Relaxed crystal structures

BaCu3NbO5 (I4mm), relaxed in r2SCAN:
{"group": "I4mm", "cell": {"a": 4.043, "c": 19.975}, "sites": [["Ba", "2a", 0, 0, 0], ["Cu", "2a", 0, 0, 0.4128], ["Cu", "4b", 0, 0.5, 0.3329], ["Nb", "2a", 0, 0, 0.2207], ["O", "2a", 0, 0, 0.1329], ["O", "4b", 0, 0.5, 0.2401], ["O", "4b", 0, 0.5, 0.425]]}

BaCu3NbO5 (P2221), relaxed in r2SCAN:
{"group": "P222_1", "cell": {"a": 3.993, "b": 12.469, "c": 5.917}, "sites": [["Ba", "2c", 0, 0.1321, 0.25], ["Cu", "2c", 0, 0.4989, 0.25], ["Cu", "4e", 0.4358, 0.3625, 0.4999], ["Nb", "2d", 0.5, 0.8852, 0.25], ["O", "2a", 0.5015, 0, 0], ["O", "2b", 0.7257, 0.5, 0], ["O", "2c", 0, 0.9017, 0.25], ["O", "4e", 0.4911, 0.2197, 0.9875]]}

BaCu3NbO5 (P-1), relaxed in r2SCAN:
{"group": "P-1", "cell": {"a": 3.979, "b": 6.087, "c": 6.023, "alpha": 82.94, "beta": 74.22, "gamma": 90.05}, "sites": [["Nb", "1a", 0, 0, 0], ["Ba", "1e", 0.5, 0.5, 0], ["O", "1d", 0.5, 0, 0], ["O", "2i", 0.8578, 0.1824, 0.2699], ["O", "2i", 0.922, 0.7107, 0.2031], ["Cu", "2i", -0.0143, 0.2646, 0.5204], ["Cu", "1f", 0.5, 0, 0.5]]}

BaCu3NbO5 (P1), relaxed in r2SCAN:
{"group": "P1", "cell": {"a": 4.064, "b": 5.89, "c": 35.522, "alpha": 89.97, "beta": 93.25, "gamma": 90.11}, "sites": [["Ba", "1a", 0.772, 0.52, 0.0435], ["Ba", "1a", 0.8336, 0.016, 0.1539], ["Ba", "1a", 0.8748, 0.5154, 0.2409], ["Ba", "1a", 0.2276, 0.0207, 0.9657], ["Ba", "1a", 0.1703, 0.5151, 0.8553], ["Ba", "1a", 0.1351, 0.0144, 0.7684], ["Nb", "1a", 0.2946, 0.0188, 0.0699], ["Nb", "1a", 0.3432, 0.5165, 0.152], ["Nb", "1a", 0.3834, 0.0158, 0.236], ["Nb", "1a", 0.7065, 0.5191, 0.9393], ["Nb", "1a", 0.6566, 0.0158, 0.8572], ["Nb", "1a", 0.65, 0.5149, 0.7732], ["O", "1a", 0.2663, 0.2492, 0.0359], ["O", "1a", 0.2661, 0.7898, 0.0355], ["O", "1a", 0.7842, 0.0172, 0.0775], ["O", "1a", 0.3036, 0.2687, 0.1174], ["O", "1a", 0.3034, 0.7605, 0.117], ["O", "1a", 0.8188, 0.5152, 0.1575], ["O", "1a", 0.3378, 0.2668, 0.1953], ["O", "1a", 0.3385, 0.7622, 0.195], ["O", "1a", 0.8568, 0.0145, 0.2314], ["O", "1a", 0.3872, 0.2529, 0.2727], ["O", "1a", 0.3711, 0.7744, 0.2721], ["O", "1a", 0.7328, 0.7494, 0.9734], ["O", "1a", 0.7336, 0.29, 0.9738], ["O", "1a", 0.2147, 0.5165, 0.9317], ["O", "1a", 0.6948, 0.7666, 0.8918], ["O", "1a", 0.6941, 0.2585, 0.8924], ["O", "1a", 0.1777, 0.0134, 0.8518], ["O", "1a", 0.654, 0.7647, 0.8139], ["O", "1a", 0.656, 0.2599, 0.8142], ["O", "1a", 0.1339, 0.5128, 0.7778], ["O", "1a", 0.6223, 0.7511, 0.7364], ["O", "1a", 0.6063, 0.2725, 0.7371], ["O", "1a", 0.1792, 0.2634, 0.3704], ["O", "1a", 0.639, 0.7625, 0.371], ["O", "1a", 0.6805, 0.2623, 0.46], ["O", "1a", 0.2174, 0.7629, 0.46], ["O", "1a", 0.2618, 0.2627, 0.5492], ["O", "1a", 0.7249, 0.7621, 0.5492], ["O", "1a", 0.7724, 0.2618, 0.6382], ["O", "1a", 0.3132, 0.7627, 0.6389], ["Cu", "1a", 0.3236, 0.2655, 0.3225], ["Cu", "1a", 0.466, 0.7615, 0.3223], ["Cu", "1a", 0.9095, 0.0132, 0.3722], ["Cu", "1a", 0.9092, 0.5126, 0.3718], ["Cu", "1a", 0.4335, 0.2631, 0.415], ["Cu", "1a", 0.4233, 0.7623, 0.4152], ["Cu", "1a", 0.9491, 0.0126, 0.46], ["Cu", "1a", 0.9491, 0.5126, 0.4601], ["Cu", "1a", 0.4709, 0.2625, 0.5046], ["Cu", "1a", 0.4709, 0.7625, 0.5046], ["Cu", "1a", -0.0066, 0.0123, 0.5491], ["Cu", "1a", -0.0065, 0.5124, 0.5492], ["Cu", "1a", 0.5124, 0.2619, 0.5941], ["Cu", "1a", 0.5228, 0.7627, 0.5943], ["Cu", "1a", 0.0418, 0.0118, 0.6375], ["Cu", "1a", 0.0416, 0.5126, 0.6371], ["Cu", "1a", 0.6502, 0.26, 0.687], ["Cu", "1a", 0.508, 0.7647, 0.6866]]}

BaCu3NbO5 (C2/m), relaxed in r2SCAN:
{"group": "C2/m", "cell": {"a": 5.756, "b": 5.706, "c": 17.44, "beta": 90.92}, "sites": [["Ba", "4i", 0.2417, 0, 0.4196], ["Cu", "4e", 0.25, 0.25, 0], ["Cu", "4i", 0.001, 0, 0.8734], ["Cu", "4i", 0.4722, 0, 0.875], ["Nb", "4i", 0.279, 0, 0.6951], ["O", "4i", 0.234, 0, 0.8042], ["O", "4i", 0.2389, 0, 0.5776], ["O", "4i", 0.2582, 0, 0.0667], ["O", "8j", 0.0006, 0.2535, 0.3134]]}

BaCu3NbO5 (P-1), relaxed in r2SCAN:
{"group": "P-1", "cell": {"a": 4.021, "b": 6.035, "c": 46.937, "alpha": 86.34, "beta": 87.42, "gamma": 89.85}, "sites": [["Ba", "2i", 0.734, 0.7226, 0.0288], ["Ba", "2i", 0.6889, 0.2467, 0.116], ["Ba", "2i", 0.656, 0.712, 0.1755], ["Ba", "2i", 0.5969, 0.0793, 0.2719], ["Nb", "2i", 0.22, 0.232, 0.0503], ["Nb", "2i", 0.1916, 0.7433, 0.1098], ["Nb", "2i", 0.1511, 0.1966, 0.1823], ["Nb", "2i", 0.0984, 0.6094, 0.2405], ["O", "2i", 0.235, 0.0097, 0.0263], ["O", "2i", 0.2383, 0.4633, 0.0227], ["O", "2i", 0.7207, 0.2582, 0.0568], ["O", "2i", 0.2043, 1.0406, 0.0892], ["O", "2i", 0.2074, 0.5468, 0.0818], ["O", "2i", 0.6908, 0.7738, 0.1146], ["O", "2i", 0.1746, 1.021, 0.1495], ["O", "2i", 0.1768, 0.5272, 0.1419], ["O", "2i", 0.6593, 0.2354, 0.1775], ["O", "2i", 0.1397, 0.9706, 0.2097], ["O", "2i", 0.1485, 0.4834, 0.2017], ["O", "2i", 0.6277, 0.6577, 0.2356], ["O", "2i", 0.1026, 0.3456, 0.2601], ["O", "2i", 0.1144, 0.8011, 0.2719], ["O", "2i", 0.7816, 0.5754, 0.3409], ["O", "2i", 0.298, 0.0874, 0.3265], ["O", "2i", 0.3198, 0.5484, 0.4024], ["O", "2i", 0.8408, 0.0503, 0.3972], ["O", "2i", 0.7687, 0.5159, 0.4671], ["O", "2i", 0.2498, 0.0171, 0.4661], ["Cu", "2i", 0.0004, 0.6709, 0.3073], ["Cu", "2i", 0.5299, 0.3275, 0.3368], ["Cu", "2i", 0.5191, 0.8307, 0.3383], ["Cu", "2i", 1.0614, 0.5612, 0.3709], ["Cu", "2i", 1.0566, 0.072, 0.3613], ["Cu", "2i", 0.5766, 0.2966, 0.4009], ["Cu", "2i", 0.5755, 0.8016, 0.4005], ["Cu", "2i", 1.0431, 0.5326, 0.4346], ["Cu", "2i", 1.0507, 0.0335, 0.4314], ["Cu", "2i", 0.5108, 0.2657, 0.4666], ["Cu", "2i", 0.5106, 0.7671, 0.4667], ["Cu", "1b", 0, 0, 0.5], ["Cu", "1g", 0, 0.5, 0.5]]}

BaCu3NbO5 (P-1), relaxed in r2SCAN:
{"group": "P-1", "cell": {"a": 4.073, "b": 5.884, "c": 35.522, "alpha": 89.95, "beta": 93.64, "gamma": 89.9}, "sites": [["Ba", "2i", 0.7754, 0.7493, 0.0387], ["Ba", "2i", 0.844, 0.2501, 0.1493], ["Ba", "2i", 0.8901, 0.7497, 0.2364], ["Nb", "2i", 0.3025, 0.2495, 0.0654], ["Nb", "2i", 0.354, 0.7498, 0.1475], ["Nb", "2i", 0.3993, 0.2494, 0.2314], ["O", "2i", 0.2687, 0.0197, 0.0312], ["O", "2i", 0.2688, 0.4795, 0.0311], ["O", "2i", 0.7884, 0.2501, 0.0729], ["O", "2i", 0.3104, -0.0028, 0.1128], ["O", "2i", 0.3102, 0.5048, 0.1125], ["O", "2i", 0.8273, 0.7504, 0.1529], ["O", "2i", 0.3487, -0.002, 0.1907], ["O", "2i", 0.3495, 0.5027, 0.1906], ["O", "2i", 0.8699, 0.2502, 0.2269], ["O", "2i", 0.403, 0.0113, 0.2681], ["O", "2i", 0.387, 0.4901, 0.2676], ["O", "2i", 0.2023, 0.0004, 0.3659], ["O", "2i", 0.6625, 0.5013, 0.3665], ["O", "2i", 0.7083, 0.0005, 0.4555], ["O", "2i", 0.2448, 0.4999, 0.4554], ["Cu", "2i", 0.3427, -0.0015, 0.3179], ["Cu", "2i", 0.4855, 0.5025, 0.3178], ["Cu", "2i", 0.9329, 0.2506, 0.3676], ["Cu", "2i", 0.9327, 0.7511, 0.3672], ["Cu", "2i", 0.4591, 0.0002, 0.4104], ["Cu", "2i", 0.4488, 0.501, 0.4106], ["Cu", "2i", 0.9766, 0.2502, 0.4554], ["Cu", "2i", 0.9767, 0.7503, 0.4555], ["Cu", "1f", 0.5, 0, 0.5], ["Cu", "1h", 0.5, 0.5, 0.5]]}

BaCu3NbO5 (P-1), relaxed in r2SCAN:
{"group": "P-1", "cell": {"a": 5.475, "b": 5.601, "c": 10.358, "alpha": 79.57, "beta": 93.76, "gamma": 89.25}, "sites": [["Ba", "2i", 0.501, 0.7167, 0.1604], ["Nb", "2i", -0.0032, 0.2574, 0.1213], ["O", "2i", 0.2284, 0.431, 0.0192], ["O", "2i", 0.7622, 0.0742, 0.0543], ["O", "2i", 0.1857, 1.0175, 0.2426], ["O", "2i", 0.8981, 0.4376, 0.2501], ["O", "2i", 0.6949, 0.7632, 0.4495], ["Cu", "2i", 0.9851, 0.8662, 0.3672], ["Cu", "2i", 0.0851, 0.3591, 0.4059], ["Cu", "1f", 0.5, 0, 0.5], ["Cu", "1h", 0.5, 0.5, 0.5]]}

BaCu3NbO5 (P2221), relaxed in HSE06:
{"group": "P222_1", "cell": {"a": 3.983, "b": 12.506, "c": 5.954}, "sites": [["Ba", "2c", 0, 0.1295, 0.25], ["Cu", "2c", 0, 0.4989, 0.25], ["Cu", "4e", 0.423, 0.3606, 0.5045], ["Nb", "2d", 0.5, 0.8856, 0.25], ["O", "2a", 0.4999, 0, 0], ["O", "2b", 0.7276, 0.5, 0], ["O", "2c", 0, 0.9027, 0.25], ["O", "4e", 0.4958, 0.2174, 0.9853]]}

BaCu3NbO5 (P-1), relaxed in HSE06:
{"group": "P-1", "cell": {"a": 4.089, "b": 5.882, "c": 35.761, "alpha": 89.88, "beta": 93.45, "gamma": 89.95}, "sites": [["Ba", "2i", 0.7747, 0.7491, 0.0357], ["Ba", "2i", 0.8453, 0.2506, 0.1497], ["Ba", "2i", 0.8889, 0.7499, 0.2352], ["Nb", "2i", 0.3136, 0.2494, 0.0671], ["Nb", "2i", 0.356, 0.7502, 0.1477], ["Nb", "2i", 0.3995, 0.2498, 0.2308], ["O", "2i", 0.2701, 0.0217, 0.033], ["O", "2i", 0.2697, 0.4777, 0.0329], ["O", "2i", 0.7841, 0.2505, 0.0739], ["O", "2i", 0.3073, -0.0015, 0.1137], ["O", "2i", 0.3077, 0.5057, 0.1135], ["O", "2i", 0.8187, 0.7514, 0.1532], ["O", "2i", 0.3414, -0.0003, 0.1904], ["O", "2i", 0.3408, 0.5039, 0.1903], ["O", "2i", 0.8593, 0.2509, 0.2262], ["O", "2i", 0.3896, 0.013, 0.2667], ["O", "2i", 0.3818, 0.4894, 0.2662], ["O", "2i", 0.2008, 0.0015, 0.3653], ["O", "2i", 0.6585, 0.5022, 0.3653], ["O", "2i", 0.7051, 0.0007, 0.4551], ["O", "2i", 0.248, 0.5005, 0.4551], ["Cu", "2i", 0.3261, 0.004, 0.3166], ["Cu", "2i", 0.488, 0.4988, 0.3164], ["Cu", "2i", 0.9303, 0.2519, 0.3662], ["Cu", "2i", 0.93, 0.7518, 0.3658], ["Cu", "2i", 0.4558, 0.001, 0.41], ["Cu", "2i", 0.4502, 0.5014, 0.41], ["Cu", "2i", 0.9766, 0.2506, 0.4551], ["Cu", "2i", 0.9765, 0.7506, 0.4552], ["Cu", "1f", 0.5, 0, 0.5], ["Cu", "1h", 0.5, 0.5, 0.5]]}

BaCu3NbO5 (Pc), relaxed in r2SCAN:
{"group": "Pc", "cell": {"a": 4.011, "b": 24.685, "c": 5.933, "beta": 90.15}, "sites": [["Ba", "2a", 0, 0.1163, 0], ["Ba", "2a", 0, 0.2503, 0.4999], ["Cu", "2a", 0.0132, 0.4369, 0.5006], ["Cu", "2a", 0.0131, 0.4374, 1.0005], ["Cu", "2a", 0.4401, 0.366, 0.2501], ["Cu", "2a", 0.5082, 0, 0.7501], ["Cu", "2a", 0.5135, 0.4999, 0.7506], ["Cu", "2a", 0.5805, 0.366, 0.7505], ["Nb", "2a", 0.4933, 0.1258, 0.4999], ["Nb", "2a", 0.4928, 0.2411, -0.0002], ["O", "2a", 0.0078, 0.2329, 1.0001], ["O", "2a", 0.0078, 0.134, 0.5001], ["O", "2a", 0.2832, 0.4356, 0.2512], ["O", "2a", 0.4984, 0.2942, 0.7633], ["O", "2a", 0.5091, 0.1834, 0.25], ["O", "2a", 0.5062, 0.0727, 0.2632], ["O", "2a", 0.5068, 0.0728, 0.7369], ["O", "2a", 0.5101, 0.1834, 0.7501], ["O", "2a", 0.5146, 0.294, 0.2373], ["O", "2a", 0.7431, 0.4353, 0.75]]}

BaCu3NbO5 (P1), no spin, relaxed in r2SCAN:
{"group": "P1", "cell": {"a": 4.061, "b": 5.901, "c": 47.701, "alpha": 90.03, "beta": 92.68, "gamma": 90}, "sites": [["Ba", "1a", 0.764, 0.75, 0.0287], ["Ba", "1a", 0.8158, 0.2516, 0.1108], ["Ba", "1a", 0.8498, 0.752, 0.1756], ["Ba", "1a", 0.2263, 0.2489, 0.9707], ["Ba", "1a", 0.1745, 0.7533, 0.8887], ["Ba", "1a", 0.1408, 0.2538, 0.824], ["Ba", "1a", 0.9191, 0.2526, 0.2965], ["Ba", "1a", 0.9572, 0.7528, 0.3663], ["Nb", "1a", 0.2834, 0.2505, 0.0483], ["Nb", "1a", 0.3255, 0.7515, 0.1094], ["Nb", "1a", 0.3578, 0.2519, 0.1718], ["Nb", "1a", 0.7069, 0.7501, 0.9512], ["Nb", "1a", 0.665, 0.2527, 0.8901], ["Nb", "1a", 0.632, 0.7533, 0.8276], ["Nb", "1a", 0.4346, 0.7524, 0.3018], ["Nb", "1a", 0.4676, 0.2526, 0.3613], ["O", "1a", 0.259, 0.0207, 0.0229], ["O", "1a", 0.2588, 0.4795, 0.0227], ["O", "1a", 0.7735, 0.2511, 0.054], ["O", "1a", 0.2893, 0.9975, 0.0835], ["O", "1a", 0.2893, 0.5063, 0.0834], ["O", "1a", 0.8011, 0.7518, 0.1134], ["O", "1a", 0.3172, 0.9998, 0.1415], ["O", "1a", 0.3172, 0.5044, 0.1415], ["O", "1a", 0.8326, 0.2522, 0.1684], ["O", "1a", 0.3513, 0.0135, 0.1989], ["O", "1a", 0.3513, 0.4913, 0.1989], ["O", "1a", 0.7316, 0.9792, 0.9767], ["O", "1a", 0.7312, 0.5204, 0.9765], ["O", "1a", 0.2168, 0.7522, 0.9455], ["O", "1a", 0.701, 0.0099, 0.9162], ["O", "1a", 0.701, 0.501, 0.9158], ["O", "1a", 0.1892, 0.2547, 0.886], ["O", "1a", 0.6727, 0.0077, 0.8581], ["O", "1a", 0.6734, 0.5032, 0.8578], ["O", "1a", 0.1577, 0.7552, 0.831], ["O", "1a", 0.6467, 0.9948, 0.8007], ["O", "1a", 0.6313, 0.5168, 0.8002], ["O", "1a", 0.3938, 0.5148, 0.2743], ["O", "1a", 0.394, 0.9907, 0.2743], ["O", "1a", 0.9073, 0.7528, 0.3058], ["O", "1a", 0.4178, 0.0029, 0.3315], ["O", "1a", 0.4187, 0.5027, 0.3314], ["O", "1a", 0.9355, 0.2531, 0.3572], ["O", "1a", 0.4643, 0.0157, 0.3888], ["O", "1a", 0.4491, 0.4918, 0.3886], ["O", "1a", 0.2524, 0.0046, 0.4617], ["O", "1a", 0.7134, 0.5049, 0.462], ["O", "1a", 0.7482, 0.0051, 0.5283], ["O", "1a", 0.2837, 0.5051, 0.5283], ["O", "1a", 0.3199, 0.0054, 0.5946], ["O", "1a", 0.7842, 0.5054, 0.5946], ["O", "1a", 0.82, 0.0057, 0.6609], ["O", "1a", 0.3555, 0.5057, 0.6609], ["O", "1a", 0.3889, 0.0061, 0.7271], ["O", "1a", 0.85, 0.5058, 0.7276], ["Cu", "1a", 0.37, 0.0011, 0.2366], ["Cu", "1a", 0.3698, 0.504, 0.2366], ["Cu", "1a", 0.3982, 0.0044, 0.4259], ["Cu", "1a", 0.5413, 0.5036, 0.4259], ["Cu", "1a", 0.9834, 0.2546, 0.4629], ["Cu", "1a", 0.9831, 0.7549, 0.4626], ["Cu", "1a", 0.5041, 0.0045, 0.4948], ["Cu", "1a", 0.4939, 0.5054, 0.4949], ["Cu", "1a", 0.0161, 0.2551, 0.5283], ["Cu", "1a", 0.0161, 0.7552, 0.5283], ["Cu", "1a", 0.5336, 0.0053, 0.5614], ["Cu", "1a", 0.5342, 0.5053, 0.5614], ["Cu", "1a", 0.052, 0.2554, 0.5946], ["Cu", "1a", 0.052, 0.7554, 0.5946], ["Cu", "1a", 0.5697, 0.0055, 0.6278], ["Cu", "1a", 0.5703, 0.5056, 0.6278], ["Cu", "1a", 0.0876, 0.2558, 0.6609], ["Cu", "1a", 0.0877, 0.7557, 0.6609], ["Cu", "1a", 0.6094, 0.0063, 0.6943], ["Cu", "1a", 0.5991, 0.5054, 0.6944], ["Cu", "1a", 0.1195, 0.2563, 0.7266], ["Cu", "1a", 0.1192, 0.7556, 0.7262], ["Cu", "1a", 0.5565, 0.0071, 0.7634], ["Cu", "1a", 0.7002, 0.5041, 0.7632]]}
